Relaxed structures from a DFT study of P at the coincidence interface of Mo(110) with Al-terminated α-Al2O3(0001)

They can include metastable forms and reference structures, such as a clean host or a free molecule. Learned potentials proposed many of the starting structures, and made any amorphous part.

A periodic cell (Al32Mo70O48P), relaxed in r2SCAN with the first 27 atoms held:
151
Lattice="6.3667 5.1451 0 -5.4572 7.7176 0 0.1768 0.0924 24.0714" pbc="T T T"
O 5.239 6.445 20.442
O 1.099 3.025 20.467
O 3.167 4.872 20.519
O 0.704 5.77 20.513
O -1.648 6.896 20.548
O 0.429 8.667 20.546
O -2.083 9.647 20.523
O 0.149 11.355 20.457
O -1.373 4.248 20.568
O 2.981 7.551 20.59
O -4.165 8.044 20.561
O 2.474 10.257 20.609
Al -0.515 2.808 21.089
Al 4.003 3.462 21.083
Al -3.272 6.664 21.111
Al 1.34 7.282 21.09
Mo -1.256 5.036 23.339
Mo 3.264 7.663 23.337
Mo 2.335 2.534 23.378
Mo 1.412 5.126 23.393
Mo -4.881 7.73 23.399
Mo 2.358 10.253 23.37
Mo 4.191 5.142 23.454
Mo -2.11 7.685 23.47
Mo -0.348 10.283 23.501
Mo 0.545 7.733 23.584
Mo -0.367 2.527 23.663
Mo 1.308 1.157 1.509
Mo 3.085 3.741 1.475
Mo -2.377 3.756 1.488
Mo 0.39 3.771 1.532
Mo -3.252 6.313 1.469
Mo -0.543 6.301 1.52
Mo 2.197 6.326 1.492
Mo -1.458 8.91 1.535
Mo 1.313 8.895 1.529
Mo 0.394 11.463 1.483
Mo 4.893 6.292 1.562
Mo -0.537 2.463 3.736
Mo 2.192 2.462 3.738
Mo -1.452 5.028 3.724
Mo 1.286 5.031 3.73
Mo 4.013 5.03 3.729
Mo -5.074 7.603 3.738
Mo -2.353 7.601 3.74
Mo 0.376 7.603 3.738
Mo 3.097 7.612 3.745
Mo -0.537 10.185 3.732
Mo 2.194 10.18 3.731
Mo 1.273 1.175 5.947
Mo -0.523 6.33 5.945
Mo 2.197 6.32 5.95
Mo -2.358 3.751 5.959
Mo 0.372 3.757 5.957
Mo 3.111 3.756 5.962
Mo -3.257 6.322 5.954
Mo 4.912 6.32 5.953
Mo -1.449 8.897 5.95
Mo 1.278 8.897 5.971
Mo 0.383 11.46 5.954
Mo -2.351 7.591 8.144
Mo 0.379 7.617 8.14
Mo -0.545 2.462 8.166
Mo 2.21 2.466 8.157
Mo -1.448 5.037 8.17
Mo 4.024 5.032 8.153
Mo 1.281 5.055 8.164
Mo -5.093 7.614 8.159
Mo 3.095 7.598 8.196
Mo -0.531 10.182 8.182
Mo 2.177 10.173 8.197
Mo 1.237 1.147 10.325
Mo 0.419 3.778 10.349
Mo 3.027 3.791 10.343
Mo 2.193 6.325 10.343
Mo -1.442 8.81 10.322
Mo -2.351 3.753 10.373
Mo -0.51 6.335 10.373
Mo -3.229 6.36 10.395
Mo 0.421 11.489 10.408
Mo 4.916 6.327 10.454
Mo 1.347 8.887 10.477
P -0.958 10.43 11.956
Mo -0.509 2.61 12.339
Mo 2.143 2.061 12.424
Mo -1.409 5.045 12.372
Mo 2.407 10.344 12.432
Al 2.948 7.68 12.848
Al 6.054 5.092 13.136
Al 1.658 4.653 13.184
Al -0.984 8.414 13.434
O 0.479 1.571 13.878
O -0.009 4.364 13.939
O 2.305 6.209 13.876
O 4.411 7.617 13.942
O 1.893 8.781 13.944
O -0.219 6.991 14.044
O -2.665 8.38 14.022
O 1.608 11.566 13.964
O 2.437 3.289 14.142
O 4.592 4.973 14.085
O -2.329 5.59 14.063
O -0.415 9.899 14.226
Al 4.064 3.517 15.003
Al -3.271 6.819 14.963
Al 1.289 7.347 14.987
Al -0.566 2.898 15.056
Al 3.792 6.201 15.245
Al -0.853 5.672 15.302
Al 1.033 10.093 15.328
Al 1.945 1.806 15.376
O -4.105 7.948 16.137
O 0.882 3.053 16.202
O -1.371 4.087 16.163
O 3.197 4.704 16.176
O 0.755 5.942 16.152
O 5.313 6.633 16.174
O -1.84 6.947 16.221
O 2.755 7.517 16.166
O 0.501 8.516 16.22
O 2.572 10.492 16.194
O 0.028 11.395 16.244
O -1.979 9.848 16.256
Al 1.62 4.597 17.067
Al 6.152 5.227 17.065
Al -1.115 8.447 17.111
Al 3.419 9.076 17.058
Al -0.445 2.839 17.627
Al 4.104 3.472 17.596
Al -3.181 6.68 17.598
Al 1.363 7.344 17.584
O 0.413 1.424 18.342
O 4.763 5.03 18.339
O 2.478 3.382 18.366
O 0.217 4.394 18.352
O -2.338 5.297 18.402
O 2.221 5.96 18.37
O -0.256 7.212 18.39
O 4.296 7.889 18.38
O -2.524 8.227 18.385
O 2.047 8.873 18.387
O -0.514 9.772 18.387
O 1.578 11.72 18.389
Al 1.91 1.76 19.403
Al -0.792 5.644 19.418
Al 3.76 6.285 19.391
Al 1.006 10.109 19.423
Al 1.65 4.523 19.637
Al 6.167 5.148 19.642
Al -1.103 8.385 19.687
Al 3.474 9.05 19.681

A periodic cell (Al32Mo70O48P), relaxed in r2SCAN with the first 27 atoms held:
151
Lattice="6.3667 5.1451 0 -5.4572 7.7176 0 0.1768 0.0924 24.0714" pbc="T T T"
O 5.239 6.445 20.442
O 1.099 3.025 20.467
O 3.167 4.872 20.519
O 0.704 5.77 20.513
O -1.648 6.896 20.548
O 0.429 8.667 20.546
O -2.083 9.647 20.523
O 0.149 11.355 20.457
O -1.373 4.248 20.568
O 2.981 7.551 20.59
O -4.165 8.044 20.561
O 2.474 10.257 20.609
Al -0.515 2.808 21.089
Al 4.003 3.462 21.083
Al -3.272 6.664 21.111
Al 1.34 7.282 21.09
Mo -1.256 5.036 23.339
Mo 3.264 7.663 23.337
Mo 2.335 2.534 23.378
Mo 1.412 5.126 23.393
Mo -4.881 7.73 23.399
Mo 2.358 10.253 23.37
Mo 4.191 5.142 23.454
Mo -2.11 7.685 23.47
Mo -0.348 10.283 23.501
Mo 0.545 7.733 23.584
Mo -0.367 2.527 23.663
Mo 1.31 1.145 1.519
Mo -2.375 3.746 1.498
Mo 3.085 3.728 1.487
Mo 0.391 3.757 1.544
Mo -3.249 6.302 1.478
Mo -0.541 6.289 1.531
Mo 2.197 6.315 1.505
Mo -1.456 8.898 1.547
Mo 1.314 8.882 1.541
Mo 0.395 11.452 1.494
Mo 4.896 6.281 1.57
Mo -1.444 5.009 3.745
Mo -0.53 2.443 3.754
Mo 2.2 2.441 3.759
Mo 1.294 5.011 3.751
Mo 4.02 5.008 3.751
Mo -5.067 7.582 3.756
Mo -2.347 7.58 3.761
Mo 0.38 7.581 3.762
Mo 3.104 7.589 3.765
Mo -0.532 10.16 3.756
Mo 2.198 10.158 3.752
Mo 1.285 1.141 5.977
Mo -2.353 3.716 5.986
Mo 0.387 3.718 5.987
Mo 3.124 3.719 5.996
Mo -3.25 6.286 5.982
Mo -0.517 6.295 5.983
Mo 2.2 6.288 5.981
Mo 4.92 6.28 5.976
Mo -1.443 8.863 5.987
Mo 1.282 8.861 6.002
Mo 0.388 11.426 5.981
Mo -0.529 2.416 8.188
Mo 2.248 2.425 8.227
Mo -1.43 4.999 8.202
Mo 1.306 5.006 8.216
Mo 4.029 4.981 8.186
Mo -5.081 7.575 8.179
Mo -2.341 7.562 8.202
Mo 0.377 7.58 8.195
Mo 3.104 7.551 8.209
Mo -0.521 10.142 8.241
Mo 2.175 10.141 8.229
Mo 1.224 1.074 10.363
Mo -2.362 3.683 10.367
Mo 0.45 3.703 10.363
Mo 2.198 6.247 10.397
Mo -3.227 6.308 10.414
Mo 3.088 3.689 10.524
Mo -0.518 6.262 10.455
Mo 4.894 6.254 10.462
Mo -1.393 8.843 10.53
Mo 1.355 8.807 10.51
Mo 0.38 11.461 10.464
Mo -0.506 2.496 12.327
Mo -1.396 4.847 12.349
P -0.235 10.024 12.252
Mo 2.087 2.01 12.401
Mo 2.345 10.341 12.486
Al 2.917 7.722 12.855
Al -1.453 7.57 12.963
Al 1.642 4.729 13.137
Al 6.043 5.081 13.14
O -2.337 5.788 13.882
O 2.284 6.277 13.896
O 4.4 7.688 13.924
O -0.455 10.064 13.885
O 0.438 1.599 13.975
O -0.001 4.423 13.967
O -2.718 8.354 13.982
O 1.916 8.869 14.038
O 1.582 11.582 14.024
O 2.421 3.32 14.05
O 4.564 5.042 14.07
O -0.234 7.04 14.085
Al 4.014 3.571 14.935
Al -0.566 2.931 15.045
Al -3.3 6.843 15.01
Al 1.247 7.422 14.982
Al 1.917 1.82 15.326
Al -0.809 5.714 15.302
Al 3.762 6.251 15.252
Al 1.036 10.123 15.286
O -1.393 4.141 16.118
O -1.966 9.866 16.15
O 0.88 3.081 16.198
O 3.177 4.725 16.153
O 0.761 5.998 16.182
O 5.288 6.671 16.187
O -1.851 6.955 16.213
O 2.734 7.557 16.18
O -4.112 7.981 16.157
O 0.462 8.595 16.176
O 2.577 10.523 16.177
O 0.001 11.398 16.177
Al 1.612 4.615 17.066
Al 6.137 5.243 17.053
Al -1.127 8.473 17.076
Al 3.418 9.104 17.054
Al -0.442 2.839 17.628
Al 4.095 3.484 17.56
Al -3.182 6.698 17.61
Al 1.366 7.352 17.583
O 0.408 1.428 18.346
O 2.476 3.385 18.346
O 0.211 4.402 18.347
O 4.759 5.031 18.32
O -2.341 5.31 18.401
O 2.222 5.966 18.374
O -0.259 7.232 18.378
O 4.296 7.907 18.376
O -2.525 8.247 18.369
O 2.04 8.889 18.38
O -0.527 9.791 18.362
O 1.567 11.724 18.373
Al 1.909 1.763 19.405
Al -0.793 5.648 19.42
Al 3.759 6.288 19.393
Al 0.999 10.111 19.418
Al 1.65 4.524 19.636
Al 6.166 5.148 19.639
Al -1.103 8.388 19.678
Al 3.472 9.053 19.683

A periodic cell (Al32Mo69O48P), relaxed in r2SCAN with the first 27 atoms held:
150
Lattice="6.3667 5.1451 0 -5.4572 7.7176 0 0.1768 0.0924 24.0714" pbc="T T T"
O 5.239 6.445 20.442
O 1.099 3.025 20.467
O 3.167 4.872 20.519
O 0.704 5.77 20.513
O -1.648 6.896 20.548
O 0.429 8.667 20.546
O -2.083 9.647 20.523
O 0.149 11.355 20.457
O -1.373 4.248 20.568
O 2.981 7.551 20.59
O -4.165 8.044 20.561
O 2.474 10.257 20.609
Al -0.515 2.808 21.089
Al 4.003 3.462 21.083
Al -3.272 6.664 21.111
Al 1.34 7.282 21.09
Mo -1.256 5.036 23.339
Mo 3.264 7.663 23.337
Mo 2.335 2.534 23.378
Mo 1.412 5.126 23.393
Mo -4.881 7.73 23.399
Mo 2.358 10.253 23.37
Mo 4.191 5.142 23.454
Mo -2.11 7.685 23.47
Mo -0.348 10.283 23.501
Mo 0.545 7.733 23.584
Mo -0.367 2.527 23.663
Mo 1.302 1.145 1.526
Mo -2.382 3.746 1.505
Mo 3.078 3.731 1.49
Mo -3.257 6.303 1.483
Mo -0.547 6.292 1.534
Mo 2.19 6.314 1.508
Mo -1.465 8.899 1.549
Mo 1.305 8.881 1.544
Mo 0.388 11.452 1.498
Mo 0.384 3.757 1.55
Mo 4.888 6.281 1.572
Mo -0.55 2.442 3.768
Mo 2.183 2.437 3.773
Mo -1.466 5.007 3.756
Mo 1.273 5.006 3.762
Mo 4 5.008 3.761
Mo -5.086 7.585 3.766
Mo -2.364 7.582 3.769
Mo 0.364 7.584 3.768
Mo 3.085 7.587 3.771
Mo -0.551 10.164 3.764
Mo 2.184 10.162 3.764
Mo 1.26 1.141 5.996
Mo -2.374 3.717 5.997
Mo 0.358 3.718 5.991
Mo 3.089 3.729 6.018
Mo -3.284 6.288 5.986
Mo -0.546 6.295 5.991
Mo 2.176 6.295 5.994
Mo 4.896 6.285 6
Mo -1.468 8.865 6.002
Mo 1.261 8.866 6
Mo 0.357 11.425 6.004
Mo -0.571 2.416 8.22
Mo 2.195 2.43 8.223
Mo -1.466 4.992 8.208
Mo 1.268 5 8.229
Mo 3.992 4.996 8.218
Mo -5.139 7.563 8.221
Mo -2.388 7.569 8.204
Mo 0.342 7.567 8.201
Mo 3.068 7.55 8.244
Mo 2.151 10.119 8.23
Mo -0.553 10.138 8.257
P -0.544 6.385 10.256
Mo 1.17 1.099 10.39
Mo -2.377 3.715 10.416
Mo 0.451 3.768 10.374
Mo -3.234 6.327 10.375
Mo 2.175 6.274 10.391
Mo 0.369 11.412 10.432
Mo 3.104 3.673 10.497
Mo 4.856 6.247 10.518
Mo -1.459 8.882 10.471
Mo 1.269 8.857 10.56
Mo -1.349 5.185 12.265
Mo 2.118 1.953 12.4
Mo -0.501 2.693 12.372
Mo 2.416 10.359 12.43
Al 2.975 7.698 12.863
Al 6.065 5.152 13.145
Al 1.709 4.665 13.168
Al -0.919 8.54 13.293
O 0.458 1.606 13.935
O 0.02 4.381 13.898
O 2.31 6.237 13.868
O 1.924 8.815 13.939
O 1.643 11.615 13.93
O 2.471 3.28 14.05
O -2.299 5.586 13.996
O -0.22 7.052 13.964
O 4.419 7.655 13.954
O -2.628 8.404 13.995
O 4.594 5.019 14.071
O -0.379 9.995 14.104
Al 4.085 3.529 14.934
Al -3.232 6.841 14.926
Al 1.273 7.374 14.957
Al -0.553 2.907 15.06
Al -0.84 5.687 15.247
Al 1.955 1.816 15.346
Al 3.794 6.22 15.252
Al 1.025 10.117 15.28
O -1.36 4.11 16.143
O 3.193 4.705 16.144
O 0.755 5.96 16.115
O -4.087 7.956 16.124
O 0.901 3.07 16.186
O 5.313 6.652 16.189
O -1.824 6.952 16.187
O 2.751 7.533 16.158
O 0.496 8.542 16.186
O -1.963 9.862 16.215
O 2.58 10.507 16.158
O 0.033 11.413 16.215
Al 1.62 4.61 17.048
Al 3.424 9.096 17.036
Al 6.162 5.232 17.052
Al -1.111 8.459 17.083
Al -0.441 2.842 17.623
Al 4.104 3.479 17.558
Al -3.18 6.689 17.568
Al 1.369 7.359 17.565
O 0.419 1.429 18.338
O 0.22 4.4 18.342
O 4.766 5.032 18.328
O 2.483 3.387 18.354
O -2.337 5.307 18.389
O 2.221 5.967 18.356
O -0.25 7.22 18.375
O 4.298 7.899 18.376
O -2.518 8.232 18.368
O 2.049 8.885 18.376
O -0.514 9.782 18.371
O 1.583 11.725 18.377
Al 1.914 1.764 19.395
Al -0.791 5.648 19.409
Al 3.762 6.286 19.383
Al 1.005 10.113 19.412
Al 1.651 4.524 19.628
Al 6.168 5.149 19.635
Al -1.101 8.387 19.674
Al 3.474 9.052 19.673

A periodic cell (Al32Mo70O48P), relaxed in r2SCAN with the first 27 atoms held:
151
Lattice="6.3667 5.1451 0 -5.4572 7.7176 0 0.1768 0.0924 24.0714" pbc="T T T"
O 5.239 6.445 20.442
O 1.099 3.025 20.467
O 3.167 4.872 20.519
O 0.704 5.77 20.513
O -1.648 6.896 20.548
O 0.429 8.667 20.546
O -2.083 9.647 20.523
O 0.149 11.355 20.457
O -1.373 4.248 20.568
O 2.981 7.551 20.59
O -4.165 8.044 20.561
O 2.474 10.257 20.609
Al -0.515 2.808 21.089
Al 4.003 3.462 21.083
Al -3.272 6.664 21.111
Al 1.34 7.282 21.09
Mo -1.256 5.036 23.339
Mo 3.264 7.663 23.337
Mo 2.335 2.534 23.378
Mo 1.412 5.126 23.393
Mo -4.881 7.73 23.399
Mo 2.358 10.253 23.37
Mo 4.191 5.142 23.454
Mo -2.11 7.685 23.47
Mo -0.348 10.283 23.501
Mo 0.545 7.733 23.584
Mo -0.367 2.527 23.663
Mo 1.304 1.128 1.508
Mo -2.381 3.728 1.486
Mo 0.388 3.745 1.535
Mo 3.079 3.714 1.475
Mo -3.254 6.288 1.465
Mo -0.547 6.274 1.517
Mo 2.193 6.299 1.491
Mo -1.463 8.883 1.533
Mo 1.309 8.867 1.53
Mo 0.389 11.436 1.483
Mo 4.891 6.264 1.557
Mo -0.537 2.41 3.733
Mo 2.19 2.408 3.737
Mo -1.449 4.979 3.724
Mo 1.286 4.979 3.731
Mo 4.009 4.979 3.73
Mo -5.079 7.554 3.735
Mo -2.356 7.553 3.736
Mo 0.374 7.55 3.736
Mo 3.097 7.558 3.741
Mo -0.542 10.133 3.729
Mo 2.193 10.132 3.726
Mo 1.264 1.106 5.947
Mo -2.356 3.659 5.947
Mo -3.268 6.238 5.932
Mo -0.528 6.24 5.942
Mo 0.378 3.664 5.955
Mo 3.106 3.681 5.968
Mo 2.19 6.235 5.959
Mo 4.908 6.238 5.96
Mo -1.456 8.827 5.953
Mo 1.265 8.809 5.957
Mo 0.365 11.389 5.954
Mo -1.42 4.921 8.131
Mo -2.35 7.532 8.091
Mo 2.146 10.032 8.105
Mo -0.55 2.357 8.184
Mo 2.206 2.37 8.2
Mo 1.296 4.948 8.188
Mo 4 4.929 8.186
Mo -5.124 7.501 8.151
Mo 0.372 7.52 8.159
Mo 3.097 7.49 8.192
Mo -0.548 10.099 8.201
Mo -3.273 6.102 10.111
Mo 1.183 1.016 10.321
Mo -2.367 3.619 10.377
Mo 0.44 3.693 10.366
Mo -0.517 6.237 10.36
Mo 2.187 6.208 10.382
Mo -1.415 8.793 10.396
Mo 0.367 11.3 10.425
Mo 3.106 3.618 10.487
Mo 4.915 6.173 10.485
Mo 1.275 8.781 10.45
P -2.792 7.448 11.883
Mo -0.488 2.546 12.355
Mo -1.416 4.997 12.357
Mo 2.085 1.973 12.478
Mo 2.446 10.444 12.485
Al 2.96 7.7 12.833
Al 1.673 4.723 13.127
Al 6.031 5.09 13.171
Al -0.94 8.549 13.406
O 1.895 8.846 13.845
O 0.002 4.388 13.895
O 2.298 6.267 13.875
O 4.411 7.664 13.94
O 0.45 1.588 13.975
O 2.443 3.332 14.031
O -0.224 7.082 14.039
O 1.624 11.627 14.037
O 4.566 5.033 14.087
O -2.3 5.6 14.1
O -0.395 10.042 14.117
O -2.601 8.481 14.206
Al 4.041 3.557 14.955
Al -3.236 6.852 15.014
Al 1.282 7.415 14.962
Al -0.56 2.929 15.055
Al -0.838 5.721 15.292
Al 3.78 6.244 15.253
Al 1.001 10.18 15.314
Al 1.939 1.822 15.438
O 0.76 5.993 16.144
O 2.747 7.573 16.146
O 0.891 3.095 16.198
O -1.357 4.122 16.163
O 3.175 4.736 16.153
O 5.302 6.672 16.193
O -4.097 7.965 16.199
O 0.494 8.583 16.186
O 2.563 10.52 16.198
O 0.01 11.446 16.239
O -1.826 6.964 16.253
O -1.968 9.908 16.263
Al 1.616 4.635 17.065
Al 6.139 5.256 17.076
Al -1.108 8.481 17.106
Al 3.421 9.116 17.051
Al -0.452 2.862 17.625
Al 4.099 3.493 17.582
Al -3.188 6.708 17.614
Al 1.366 7.369 17.571
O 0.408 1.447 18.348
O 4.756 5.046 18.341
O 2.476 3.403 18.365
O 0.216 4.415 18.35
O -2.341 5.315 18.407
O 2.221 5.983 18.363
O -0.249 7.237 18.386
O 4.292 7.908 18.38
O -2.52 8.25 18.391
O 2.045 8.891 18.383
O -0.514 9.793 18.384
O 1.572 11.731 18.401
Al 1.909 1.769 19.403
Al -0.792 5.652 19.416
Al 3.759 6.293 19.389
Al 1.005 10.116 19.419
Al 1.649 4.526 19.636
Al 6.164 5.15 19.647
Al -1.102 8.39 19.685
Al 3.473 9.054 19.679

A periodic cell (Al32Mo70O48P), relaxed in r2SCAN with the first 27 atoms held:
151
Lattice="6.3667 5.1451 0 -5.4572 7.7176 0 0.1768 0.0924 24.0714" pbc="T T T"
O 5.239 6.445 20.442
O 1.099 3.025 20.467
O 3.167 4.872 20.519
O 0.704 5.77 20.513
O -1.648 6.896 20.548
O 0.429 8.667 20.546
O -2.083 9.647 20.523
O 0.149 11.355 20.457
O -1.373 4.248 20.568
O 2.981 7.551 20.59
O -4.165 8.044 20.561
O 2.474 10.257 20.609
Al -0.515 2.808 21.089
Al 4.003 3.462 21.083
Al -3.272 6.664 21.111
Al 1.34 7.282 21.09
Mo -1.256 5.036 23.339
Mo 3.264 7.663 23.337
Mo 2.335 2.534 23.378
Mo 1.412 5.126 23.393
Mo -4.881 7.73 23.399
Mo 2.358 10.253 23.37
Mo 4.191 5.142 23.454
Mo -2.11 7.685 23.47
Mo -0.348 10.283 23.501
Mo 0.545 7.733 23.584
Mo -0.367 2.527 23.663
Mo 1.305 1.147 1.507
Mo -2.38 3.748 1.485
Mo 3.081 3.734 1.474
Mo 0.387 3.763 1.533
Mo -3.254 6.307 1.466
Mo -0.545 6.294 1.517
Mo 2.192 6.319 1.491
Mo -1.462 8.903 1.532
Mo 1.308 8.887 1.526
Mo 0.39 11.456 1.483
Mo 4.889 6.284 1.555
Mo -0.541 2.446 3.732
Mo 2.189 2.446 3.736
Mo -1.456 5.017 3.721
Mo 1.282 5.014 3.73
Mo 4.006 5.015 3.727
Mo -5.083 7.594 3.731
Mo -2.358 7.593 3.737
Mo 0.368 7.594 3.735
Mo 3.092 7.595 3.739
Mo -0.544 10.174 3.73
Mo 2.188 10.171 3.726
Mo 1.266 1.159 5.946
Mo -2.357 3.723 5.939
Mo 0.38 3.723 5.941
Mo -3.282 6.31 5.935
Mo -0.536 6.305 5.936
Mo 2.192 6.296 5.947
Mo 3.106 3.734 5.966
Mo 4.904 6.292 5.955
Mo -1.464 8.884 5.955
Mo 1.27 8.88 5.955
Mo 0.36 11.445 5.952
Mo -1.475 4.97 8.089
Mo 0.378 7.607 8.096
Mo 2.199 10.183 8.134
Mo -0.555 2.423 8.162
Mo 2.215 2.443 8.182
Mo 1.286 5.009 8.164
Mo 3.983 5.011 8.178
Mo -5.128 7.593 8.179
Mo -2.358 7.598 8.15
Mo 3.086 7.553 8.186
Mo -0.545 10.167 8.209
Mo -0.611 6.207 10.186
Mo 1.211 1.113 10.342
Mo 0.449 3.714 10.332
Mo 1.382 9.019 10.341
Mo -2.348 3.701 10.365
Mo 2.162 6.283 10.396
Mo -3.271 6.356 10.359
Mo 0.383 11.473 10.382
Mo 3.095 3.699 10.475
Mo 4.879 6.264 10.489
Mo -1.453 8.881 10.457
P 0.315 7.55 11.804
Mo -0.494 2.587 12.347
Mo -1.417 5.036 12.305
Mo 2.11 2.003 12.385
Mo 2.407 10.372 12.415
Al 2.954 7.706 12.881
Al 1.716 4.675 13.188
Al 6.054 5.114 13.157
Al -0.971 8.488 13.547
O 0.449 1.591 13.945
O 0.02 4.393 13.893
O 2.307 6.237 13.92
O 4.42 7.65 13.947
O -2.299 5.618 14.019
O -2.674 8.394 14.021
O 1.916 8.813 13.967
O 1.628 11.592 13.95
O 2.465 3.274 14.067
O 4.583 5.012 14.082
O -0.393 10.005 14.124
O -0.258 7.064 14.255
Al 4.072 3.534 14.961
Al -3.256 6.817 14.963
Al 1.308 7.374 15.043
Al -0.551 2.916 15.05
Al -0.841 5.692 15.334
Al 3.798 6.217 15.266
Al 1.027 10.117 15.296
Al 1.936 1.808 15.363
O -4.102 7.953 16.138
O 0.896 3.072 16.192
O -1.363 4.103 16.156
O 3.196 4.702 16.164
O 0.771 5.954 16.2
O 5.314 6.655 16.192
O 2.768 7.532 16.191
O 0.513 8.562 16.242
O -1.969 9.85 16.223
O 2.575 10.502 16.177
O 0.029 11.411 16.229
O -1.853 6.948 16.251
Al 1.629 4.598 17.076
Al 6.155 5.234 17.062
Al -1.112 8.459 17.112
Al 3.421 9.095 17.059
Al -0.444 2.84 17.625
Al 4.108 3.479 17.574
Al -3.183 6.693 17.599
Al 1.366 7.348 17.608
O 0.417 1.428 18.342
O 4.765 5.033 18.335
O 2.483 3.385 18.36
O 0.219 4.392 18.356
O -2.339 5.302 18.402
O 2.228 5.962 18.383
O -0.256 7.22 18.399
O 4.3 7.898 18.385
O -2.524 8.238 18.388
O 2.05 8.881 18.396
O -0.518 9.783 18.385
O 1.578 11.722 18.387
Al 1.912 1.763 19.401
Al -0.792 5.644 19.417
Al 3.764 6.286 19.391
Al 1.005 10.112 19.42
Al 1.651 4.524 19.638
Al 6.167 5.148 19.64
Al -1.104 8.387 19.687
Al 3.474 9.051 19.682

A periodic cell (Al32Mo70O48P), relaxed in r2SCAN with the first 27 atoms held:
151
Lattice="6.3667 5.1451 0 -5.4572 7.7176 0 0.1768 0.0924 24.0714" pbc="T T T"
O 5.239 6.445 20.442
O 1.099 3.025 20.467
O 3.167 4.872 20.519
O 0.704 5.77 20.513
O -1.648 6.896 20.548
O 0.429 8.667 20.546
O -2.083 9.647 20.523
O 0.149 11.355 20.457
O -1.373 4.248 20.568
O 2.981 7.551 20.59
O -4.165 8.044 20.561
O 2.474 10.257 20.609
Al -0.515 2.808 21.089
Al 4.003 3.462 21.083
Al -3.272 6.664 21.111
Al 1.34 7.282 21.09
Mo -1.256 5.036 23.339
Mo 3.264 7.663 23.337
Mo 2.335 2.534 23.378
Mo 1.412 5.126 23.393
Mo -4.881 7.73 23.399
Mo 2.358 10.253 23.37
Mo 4.191 5.142 23.454
Mo -2.11 7.685 23.47
Mo -0.348 10.283 23.501
Mo 0.545 7.733 23.584
Mo -0.367 2.527 23.663
Mo 1.293 1.139 1.504
Mo -2.391 3.739 1.482
Mo 3.07 3.726 1.469
Mo 0.378 3.758 1.53
Mo -3.263 6.299 1.461
Mo -0.556 6.284 1.514
Mo 2.181 6.311 1.486
Mo -1.47 8.895 1.528
Mo 1.3 8.881 1.525
Mo 0.382 11.45 1.478
Mo 4.877 6.276 1.552
Mo -0.564 2.442 3.725
Mo 2.166 2.433 3.725
Mo -1.475 5.006 3.715
Mo 1.261 5.008 3.722
Mo 3.985 5.006 3.717
Mo -5.098 7.577 3.721
Mo -2.375 7.574 3.728
Mo 0.353 7.576 3.732
Mo 3.074 7.588 3.735
Mo -0.562 10.156 3.717
Mo 2.172 10.156 3.722
Mo 1.24 1.14 5.913
Mo -2.399 3.715 5.946
Mo 0.328 3.726 5.939
Mo 3.071 3.725 5.937
Mo -3.285 6.27 5.938
Mo -0.562 6.286 5.948
Mo 2.154 6.288 5.947
Mo 4.872 6.288 5.931
Mo -1.487 8.846 5.94
Mo 0.34 11.41 5.927
Mo 1.241 8.847 5.953
Mo -0.612 2.432 8.123
Mo 2.179 2.457 8.097
Mo 3.948 4.982 8.123
Mo -5.155 7.528 8.06
Mo -2.377 7.554 8.137
Mo -0.589 10.107 8.138
Mo -1.482 4.991 8.195
Mo 1.237 5.013 8.179
Mo 0.332 7.56 8.162
Mo 3.041 7.559 8.192
Mo 2.146 10.12 8.173
Mo 1.214 1.169 10.081
Mo 0.261 11.345 10.227
Mo 4.832 6.224 10.347
Mo -2.44 3.663 10.399
Mo 0.365 3.689 10.4
Mo 3.029 3.661 10.402
Mo 2.136 6.212 10.367
Mo -3.26 6.279 10.369
Mo -1.494 8.868 10.42
Mo -0.596 6.264 10.458
Mo 1.202 8.834 10.473
P -4.952 7.491 11.849
Mo -0.572 2.296 12.266
Mo 1.966 1.742 12.393
Mo -1.51 4.867 12.396
Mo 2.069 10.316 12.401
Al 2.943 7.685 12.822
Al 1.632 4.679 13.077
Al -0.943 8.494 13.251
O 2.488 3.26 13.904
O 2.293 6.233 13.878
O 4.416 7.652 13.925
O 0.04 4.45 13.98
O -2.637 8.372 14.04
O 1.964 8.825 13.95
O 0.482 1.693 14.106
O 4.596 5.036 14.071
O -2.207 5.58 14.108
O -0.204 7.12 14.067
O -0.35 9.968 14.072
O 1.669 11.514 14.182
Al 6.189 5.235 14.723
Al 4.055 3.503 14.826
Al -0.541 2.991 15.01
Al -3.131 6.788 14.972
Al 1.289 7.407 14.97
Al -0.767 5.72 15.246
Al 3.71 6.214 15.215
Al 1.974 1.885 15.315
Al 1.077 10.099 15.302
O -4.188 7.984 16.036
O 3.178 4.676 16.128
O 5.341 6.504 16.071
O 0.908 3.094 16.214
O -1.332 4.072 16.203
O 0.777 6.002 16.178
O 2.771 7.535 16.163
O 0.525 8.573 16.222
O -1.936 9.887 16.185
O 0.081 11.516 16.153
O -1.822 6.968 16.255
O 2.613 10.493 16.268
Al 1.63 4.629 17.068
Al -1.099 8.481 17.096
Al 3.441 9.064 17.068
Al 6.189 5.257 17.239
Al 4.082 3.507 17.525
Al -0.415 2.922 17.629
Al -3.13 6.631 17.631
Al 1.363 7.356 17.58
O 0.413 1.471 18.335
O -0.509 9.82 18.345
O 2.485 3.394 18.355
O 0.236 4.435 18.364
O 4.763 5.027 18.352
O -2.308 5.28 18.436
O 2.238 5.974 18.362
O -0.254 7.243 18.394
O 4.321 7.878 18.363
O -2.533 8.245 18.357
O 2.06 8.874 18.399
O 1.601 11.759 18.395
Al 1.916 1.771 19.407
Al -0.782 5.651 19.444
Al 3.758 6.291 19.399
Al 1.001 10.096 19.433
Al 1.656 4.526 19.643
Al 6.158 5.139 19.713
Al -1.105 8.386 19.687
Al 3.477 9.049 19.693
